Relaxed structures from a DFT study of an N dangling bond (backed by two Ga and one Al) near the interface of Si3N4 on the polar faces of Al0.25Ga0.75N

They can include metastable forms and reference structures, such as a clean host or a free molecule. Learned potentials proposed many of the starting structures, and made any amorphous part.

A reaction's end (Al20Ga55H22N146Si50, charge +1), relaxed in HSE06:
293
Lattice="11.4786 0 0 -0.4415 11.4701 0 -0.3003 -0.2072 23.7841" pbc="T T T"
H 7.28 10.328 0.01
N 10.196 1.207 0.468
N 0.038 6.631 0.53
N 9.172 4.409 0.67
N 6.99 1.983 0.786
N 3.828 2.724 0.819
N 0.752 3.529 0.829
N 6.085 5.029 0.751
N 3.086 5.808 0.849
N 2.124 8.903 0.833
N 10.56 9.684 0.815
N 4.304 11.081 0.761
N 1.635 0.421 0.944
N 8.298 7.375 0.905
N 5.237 8.046 0.893
N 7.466 10.425 0.996
Ga 8.742 2.495 1.238
Al 0.397 1.673 1.35
Ga 10.125 7.867 1.327
Al 9.247 10.973 1.31
Ga 6.537 0.279 1.418
Ga 3.362 0.889 1.427
Ga 5.692 3.188 1.391
Ga 10.938 4.87 1.391
Ga 7.839 5.575 1.434
Al 4.817 6.284 1.445
Ga 1.724 7.101 1.4
Al 0.83 10.199 1.414
Ga 2.551 4.026 1.474
Ga 6.991 8.64 1.535
Ga 3.902 9.345 1.489
N 8.789 2.517 3.243
N 9.225 10.938 3.226
N 0.359 1.761 3.263
N 5.657 3.323 3.344
N 10.959 4.848 3.3
N 4.787 6.32 3.333
N 1.748 7.095 3.345
N 10.102 7.841 3.283
N 0.86 10.072 3.317
N 6.523 0.207 3.362
N 3.49 0.962 3.371
N 2.578 4.084 3.381
N 7.815 5.55 3.354
N 6.94 8.609 3.439
N 3.893 9.324 3.408
Ga 1.685 0.447 3.916
Ga 10.095 1.243 3.938
Ga 6.998 2.012 3.927
Ga 9.193 4.286 3.949
Ga 10.542 9.65 3.929
Ga 3.907 2.755 3.987
Ga 0.792 3.523 3.965
Al 6.082 5.052 3.966
Al 3.035 5.829 3.978
Ga -0.044 6.604 3.991
Ga 8.327 7.343 3.975
Al 5.208 8.084 4.005
Al 2.139 8.86 3.994
Ga 7.449 10.436 3.966
Ga 4.343 11.15 4.033
N 6.098 5.048 5.845
N 1.692 0.46 5.882
N 10.095 1.228 5.885
N 6.983 1.96 5.893
N 3.888 2.754 5.919
N 0.776 3.546 5.909
N 9.249 4.302 5.892
N 2.995 5.843 5.864
N -0.029 6.56 5.931
N 8.333 7.36 5.905
N 5.187 8.123 5.879
N 2.161 8.846 5.887
N 10.533 9.651 5.874
N 7.419 10.454 5.912
N 4.365 11.129 5.977
Al 6.545 0.213 6.53
Ga 8.759 2.498 6.512
Ga 5.665 3.26 6.532
Ga 2.564 4.045 6.537
Al 10.98 4.801 6.522
Ga 7.869 5.558 6.496
Ga 4.777 6.322 6.529
Al 1.716 7.098 6.506
Ga 10.109 7.875 6.533
Ga 6.973 8.644 6.503
Al 3.892 9.363 6.521
Ga 0.828 10.146 6.548
Ga 9.208 10.917 6.542
Ga 3.45 0.963 6.564
Ga 0.382 1.735 6.556
N 6.535 0.215 8.43
N 8.756 2.501 8.449
N 10.99 4.789 8.413
N 7.824 5.551 8.426
N 1.723 7.095 8.385
N 6.943 8.624 8.442
N 3.921 9.326 8.407
N 3.422 1 8.519
N 0.415 1.7 8.52
N 5.629 3.284 8.484
N 2.609 4.006 8.485
N 4.825 6.314 8.476
N 10.104 7.908 8.469
N 0.845 10.189 8.514
N 9.21 10.913 8.489
Ga 9.197 4.309 9.029
Ga -0.043 6.601 9.03
Ga 8.311 7.358 9.017
Al 5.221 8.09 9.033
Ga 10.085 1.234 9.108
Ga 6.979 1.998 9.091
Al 3.897 2.756 9.106
Ga 0.839 3.514 9.135
Al 6.106 5.031 9.055
Ga 3.019 5.814 9.097
Ga 2.153 8.858 9.114
Ga 7.425 10.408 9.085
Ga 4.31 11.132 9.065
Al 1.716 0.452 9.166
Ga 10.557 9.692 9.191
N 9.195 4.311 10.95
N 6.127 4.998 10.945
N -0.02 6.639 10.95
N 8.341 7.379 10.922
N 5.211 8.083 10.917
N 10.067 1.294 11.049
N 3.902 2.763 11.002
N 2.964 5.84 11.039
N 7.429 10.409 11.045
N 4.264 11.045 11.002
N 1.685 0.45 11.085
N 7.037 1.979 11.058
N 0.818 3.495 11.126
N 2.177 8.805 11.076
N 10.556 9.752 11.206
Ga 10.967 4.863 11.529
Ga 6.464 0.166 11.592
Al 0.352 1.706 11.647
Al 8.785 2.578 11.578
Ga 5.668 3.226 11.631
Ga 7.86 5.617 11.583
Ga 4.782 6.269 11.56
Ga 10.096 7.898 11.604
Ga 6.983 8.594 11.566
Al 3.926 9.263 11.604
Ga 3.473 0.963 11.705
Al 1.668 7.07 11.677
Ga 2.604 4.055 11.784
Ga 9.13 11.026 11.754
Ga 0.941 10.116 11.866
H 0.236 1.504 13.225
H 3.703 1.116 13.286
N 6.098 0.024 13.425
N 8.944 2.944 13.383
N 10.797 5.196 13.455
N 8.078 5.765 13.496
N 5.01 6.1 13.456
N 1.389 7.155 13.548
N 9.988 7.81 13.496
N 6.977 8.273 13.452
N 4.055 8.685 13.555
N 5.573 3.136 13.732
N 2.951 4.276 13.66
N 9.023 0.004 13.806
N 1.572 9.832 13.813
H 6.544 3.39 13.944
H -0.017 4.532 13.878
Si 9.153 4.563 13.931
H 4.262 9.618 13.945
Si 8.393 7.406 14.007
Si 5.486 7.61 14.041
Si -0.217 6.838 14.114
Si 4.551 4.649 14.216
H 0.451 2.65 14.31
Si 2.38 8.346 14.313
H 9.32 10.981 14.357
Si 5.615 1.353 14.455
Si 6.958 11.193 14.487
Si 8.845 1.726 14.568
N 0.557 3.389 15.014
Si 2.176 3.905 15.126
Si 0.901 10.607 15.108
N 7.266 1.388 15.153
N 1.531 0.808 15.381
N 10.676 10.655 15.531
N 9.207 4.318 15.598
N 3.372 2.747 15.713
N 8.463 7.853 15.714
N 4.664 0.479 15.771
N 10.102 1.84 15.77
N 5.687 7.655 15.753
N 6.589 10.181 15.787
N 4.703 4.839 15.949
N -0.386 6.789 15.868
Si 10.619 3.461 16.028
N 2.807 8.05 16.006
Si -0.093 0.812 16.133
Si 3.029 1.185 16.143
H 9.042 5.11 16.203
N 1.946 5.254 16.255
Si 7.034 8.59 16.286
Si 9.806 7.584 16.746
Si 4.372 7.936 16.744
N 1.285 10.027 16.748
Si 4.536 3.349 16.844
Si 5.271 10.87 16.773
H 6.413 2.058 16.924
Si 0.491 5.752 17.004
Si 3.44 5.399 17.052
Si -0.365 10.201 17.148
Si 2.511 9.167 17.441
N 4.243 9.581 17.379
N 11.067 4.218 17.473
N 5.692 2.365 17.583
H 6.81 6.053 17.698
N 2.595 1.361 17.791
N 10.304 8.915 17.79
N -0.143 0.316 17.86
N 9.404 6.434 17.945
N 6.849 0.125 18.031
N 4.05 6.709 17.951
N 7.083 8.771 18.004
N 3.5 4.015 18.067
H 2.027 0.628 18.186
N 0.608 6.743 18.445
H 8.764 2.146 18.491
Si 7.934 5.998 18.648
Si 7.371 10.363 18.726
Si 2.671 2.739 18.792
Si 10.066 3.894 18.909
Si 5.915 1.283 19.004
N 9.65 2.212 18.983
N 8.359 4.436 19.202
Si 10.57 6.517 19.226
N 2.111 8.851 19.183
Si 10.364 0.686 19.27
N 8.979 10.673 19.356
Si 10.113 9.301 19.486
Si 6.502 8.13 19.562
Si 4.276 6.29 19.663
N 4.984 -0.055 19.81
N 1.296 3.038 19.822
Si 1.607 7.273 19.782
N 10.933 4.984 19.945
N 3.796 2.31 19.995
N 5.426 4.918 20.036
N 2.568 5.871 20.141
N 7.499 6.867 20.1
N 4.896 7.932 20.12
N 6.387 2.493 20.227
N 9.904 7.777 20.174
N 6.64 9.758 20.167
Si 7.103 4.058 20.285
N 2.141 0.323 20.36
N -0.023 9.891 20.444
Si 1.72 10.068 20.419
Si 1.131 4.666 20.459
Si 3.773 0.741 20.646
Si 4.887 3.379 20.604
Si 4.788 9.747 20.644
Si 1.129 1.603 20.896
N 10.99 0.94 20.997
H -0.381 10.702 20.959
Si 8.691 7.382 21.312
N 0.703 7.371 21.411
H 0.162 8.234 21.358
N 3.143 9.891 21.517
Si 7.266 10.093 21.761
N 8.377 0.278 22.017
N 7.35 4.323 22.029
N 0.799 4.842 22.195
N 9.543 6.032 22.214
N 8.201 8.743 22.179
H 7.57 0.826 22.334
N 4.074 0.944 22.328
N 4.491 3.664 22.268
N 5.535 10.149 22.253
Si 9.814 1.254 22.364
N 1.666 2.301 22.39
N 10.115 3.041 22.38
H 5.46 6.143 22.395
Si -0.177 6.245 22.476
Si 8.959 4.408 22.681
Si 5.775 4.748 22.773
Si 4.055 10.829 22.793
Si 3.419 2.408 22.877
Si 0.364 3.35 22.883
H 2.733 5.558 23.613
H 1.883 8.688 23.596
H 10.206 9.459 23.577
H 7.947 7.338 23.68
H 4.984 7.914 23.659

A reaction's end (Al20Ga55H22N146Si50, charge +1), relaxed in HSE06:
293
Lattice="11.4786 0 0 -0.4415 11.4701 0 -0.3003 -0.2072 23.7841" pbc="T T T"
H 7.3 10.308 0.018
N 10.2 1.206 0.468
N 0.039 6.634 0.518
N 9.174 4.413 0.672
N 6.992 1.984 0.795
N 3.832 2.715 0.828
N 0.749 3.529 0.83
N 6.088 5.03 0.763
N 10.566 9.694 0.831
N 4.308 11.077 0.766
N 8.31 7.379 0.917
N 5.256 8.044 0.935
N 1.641 0.428 1.006
N 3.09 5.799 1.042
N 2.116 8.914 1.019
N 7.473 10.424 1.004
Ga 8.741 2.504 1.241
Ga 1.774 7.101 1.337
Ga 10.143 7.871 1.327
Al 9.251 10.973 1.319
Ga 6.542 0.274 1.418
Ga 3.393 0.89 1.443
Al 0.384 1.698 1.357
Ga 5.693 3.194 1.398
Ga 10.95 4.885 1.387
Ga 7.84 5.581 1.439
Al 0.844 10.172 1.448
Ga 2.564 4.056 1.472
Al 4.795 6.28 1.476
Ga 3.887 9.326 1.496
Ga 6.995 8.637 1.553
N 8.796 2.52 3.248
N 9.224 10.943 3.236
N 0.36 1.765 3.269
N 10.967 4.851 3.3
N 10.108 7.846 3.289
N 6.532 0.212 3.367
N 3.497 0.957 3.384
N 5.665 3.324 3.355
N 2.579 4.053 3.408
N 7.829 5.55 3.362
N 4.831 6.328 3.382
N 1.748 7.103 3.381
N 3.923 9.334 3.442
N 0.84 10.1 3.357
N 6.959 8.616 3.459
Ga 1.688 0.46 3.929
Ga 10.097 1.244 3.941
Ga 7.004 2.015 3.927
Ga 9.205 4.289 3.948
Al 3.053 5.823 3.93
Ga 10.537 9.654 3.942
Ga 3.914 2.753 3.994
Ga 0.799 3.527 3.968
Al 6.098 5.053 3.979
Ga -0.039 6.609 3.986
Ga 8.337 7.344 3.978
Al 5.227 8.087 4.022
Al 2.15 8.874 3.964
Ga 7.455 10.44 3.972
Ga 4.357 11.148 4.041
N 1.698 0.467 5.896
N 10.1 1.229 5.892
N 6.992 1.96 5.899
N 3.898 2.752 5.932
N 0.778 3.545 5.918
N 9.256 4.301 5.897
N 6.111 5.042 5.861
N 3.003 5.841 5.85
N -0.025 6.561 5.934
N 8.34 7.359 5.913
N 5.199 8.125 5.9
N 2.168 8.852 5.883
N 10.532 9.652 5.889
N 7.424 10.457 5.923
N 4.373 11.135 5.99
Al 6.552 0.215 6.534
Ga 8.765 2.5 6.511
Ga 5.673 3.258 6.534
Ga 2.571 4.05 6.525
Al 10.986 4.803 6.52
Ga 7.879 5.558 6.497
Ga 4.78 6.319 6.518
Al 1.728 7.099 6.484
Ga 10.115 7.875 6.533
Ga 6.982 8.645 6.505
Al 3.896 9.365 6.515
Ga 0.835 10.144 6.538
Ga 9.211 10.919 6.545
Ga 3.457 0.964 6.567
Ga 0.386 1.738 6.559
N 6.54 0.215 8.437
N 10.994 4.79 8.416
N 7.829 5.551 8.432
N 1.729 7.093 8.377
N 6.949 8.624 8.449
N 3.924 9.327 8.409
N 3.426 1 8.528
N 0.418 1.7 8.528
N 8.76 2.501 8.453
N 5.633 3.281 8.492
N 2.613 4.005 8.485
N 4.827 6.312 8.477
N 10.108 7.907 8.474
N 0.849 10.189 8.515
N 9.214 10.914 8.495
Ga 9.201 4.308 9.025
Al 6.109 5.03 9.048
Ga -0.036 6.601 9.022
Ga 8.315 7.357 9.013
Al 5.224 8.088 9.023
Ga 10.089 1.234 9.107
Ga 6.985 1.996 9.088
Al 3.9 2.755 9.1
Ga 0.843 3.514 9.127
Ga 3.022 5.813 9.086
Ga 2.156 8.856 9.102
Ga 7.43 10.406 9.082
Ga 4.313 11.13 9.059
Al 1.719 0.451 9.163
Ga 10.562 9.692 9.183
N 9.196 4.309 10.949
N 6.128 4.997 10.945
N -0.018 6.638 10.947
N 8.342 7.377 10.922
N 5.21 8.08 10.914
N 3.904 2.761 11.005
N 2.966 5.836 11.042
N 7.432 10.406 11.045
N 4.266 11.042 11.002
N 1.688 0.449 11.089
N 10.07 1.293 11.052
N 7.039 1.976 11.06
N 0.821 3.495 11.128
N 2.177 8.801 11.073
N 10.558 9.75 11.204
Ga 10.966 4.863 11.521
Ga 4.785 6.268 11.549
Ga 6.467 0.161 11.584
Al 0.354 1.705 11.644
Al 8.788 2.575 11.573
Ga 5.674 3.225 11.617
Ga 7.864 5.617 11.574
Ga 10.096 7.897 11.595
Ga 6.983 8.592 11.557
Al 3.925 9.26 11.593
Ga 3.477 0.957 11.7
Al 1.666 7.069 11.668
Ga 9.133 11.023 11.746
Ga 2.606 4.049 11.762
Ga 0.94 10.112 11.854
H 0.242 1.518 13.226
H 3.717 1.119 13.285
N 6.103 0.016 13.418
N 8.936 2.943 13.38
N 10.786 5.197 13.448
N 6.969 8.271 13.446
N 8.066 5.764 13.493
N 5.001 6.097 13.456
N 1.389 7.14 13.548
N 9.981 7.807 13.489
N 4.049 8.68 13.55
N 5.576 3.133 13.742
N 2.965 4.265 13.673
N 9.025 0 13.802
N 1.562 9.819 13.809
H 6.552 3.381 13.943
H -0.031 4.531 13.87
Si 9.144 4.562 13.926
H 4.255 9.613 13.939
Si 8.385 7.407 14.003
Si 5.48 7.616 14.04
Si -0.229 6.834 14.11
Si 4.578 4.643 14.228
H 0.451 2.659 14.3
Si 2.377 8.341 14.311
Si 5.627 1.344 14.443
H 9.324 10.979 14.354
Si 6.963 11.185 14.482
Si 8.846 1.72 14.559
N 0.547 3.4 15.005
N 7.268 1.381 15.147
Si 2.15 3.931 15.145
Si 0.894 10.601 15.103
N 1.531 0.805 15.37
N 10.672 10.657 15.524
N 9.195 4.318 15.594
N 3.341 2.773 15.722
N 5.681 7.654 15.75
N 8.455 7.853 15.708
N 4.66 0.495 15.758
N 10.102 1.841 15.76
N 6.581 10.178 15.781
N -0.398 6.788 15.859
Si 10.607 3.463 16.024
N 4.707 4.84 15.954
N 2.803 8.047 16.002
Si -0.097 0.811 16.129
Si 3.027 1.183 16.126
H 9.031 5.11 16.2
N 1.94 5.271 16.258
Si 7.028 8.589 16.287
Si 9.796 7.583 16.745
Si 4.368 7.939 16.743
N 1.278 10.024 16.739
Si 5.269 10.877 16.77
H 6.416 2.062 16.921
Si 4.543 3.357 16.851
Si 0.472 5.758 17.004
Si 3.435 5.407 17.06
Si -0.372 10.202 17.143
Si 2.501 9.167 17.441
N 4.232 9.589 17.362
N 11.063 4.218 17.463
N 5.689 2.363 17.575
H 6.805 6.051 17.69
N 2.592 1.366 17.774
N 10.29 8.919 17.78
N -0.141 0.32 17.853
N 9.396 6.433 17.941
N 4.051 6.713 17.948
N 6.841 0.128 18.023
N 7.074 8.773 18
H 1.975 0.652 18.137
N 3.491 4.008 18.055
N 0.589 6.753 18.429
H 8.739 2.147 18.523
Si 7.924 5.997 18.645
Si 7.363 10.366 18.723
Si 2.67 2.731 18.8
Si 10.055 3.896 18.902
Si 5.905 1.285 19.009
N 9.649 2.214 18.97
N 8.351 4.434 19.196
Si 10.56 6.522 19.231
N 2.102 8.847 19.171
Si 10.361 0.69 19.268
N 8.971 10.681 19.342
Si 10.097 9.305 19.478
Si 6.496 8.131 19.564
Si 4.27 6.291 19.67
N 4.983 -0.052 19.799
N 1.298 3.035 19.824
Si 1.591 7.268 19.768
N 10.929 4.982 19.929
N 3.81 2.296 19.98
N 5.413 4.911 20.023
N 2.553 5.861 20.103
N 7.485 6.86 20.097
N 4.889 7.936 20.11
N 6.391 2.492 20.22
N 9.871 7.786 20.16
N 6.638 9.76 20.164
N 2.131 0.326 20.342
Si 7.101 4.06 20.291
N -0.032 9.891 20.425
Si 1.712 10.068 20.409
Si 1.124 4.665 20.459
Si 3.766 0.725 20.65
Si 4.889 3.372 20.611
Si 4.784 9.754 20.64
Si 1.122 1.6 20.899
H -0.391 10.697 20.95
N 10.983 0.938 20.992
Si 8.678 7.378 21.317
H 0.141 8.223 21.322
N 0.663 7.348 21.35
N 3.143 9.915 21.485
Si 7.254 10.093 21.766
N 8.37 0.278 22.018
N 7.345 4.32 22.03
N 0.78 4.833 22.179
N 9.539 6.03 22.202
N 8.184 8.741 22.177
N 5.524 10.152 22.246
H 7.566 0.825 22.34
N 4.059 0.939 22.329
N 4.5 3.65 22.268
Si 9.807 1.256 22.369
N 1.657 2.288 22.397
N 10.108 3.038 22.378
H 5.478 6.137 22.388
Si -0.175 6.244 22.474
H 3.125 7.585 22.54
Si 8.955 4.408 22.683
H 3.21 6.864 22.722
Si 5.768 4.748 22.79
Si 4.042 10.822 22.799
Si 3.42 2.409 22.89
Si 0.361 3.352 22.887
H 10.243 9.473 23.593
H 7.95 7.342 23.693
H 4.976 7.884 23.7
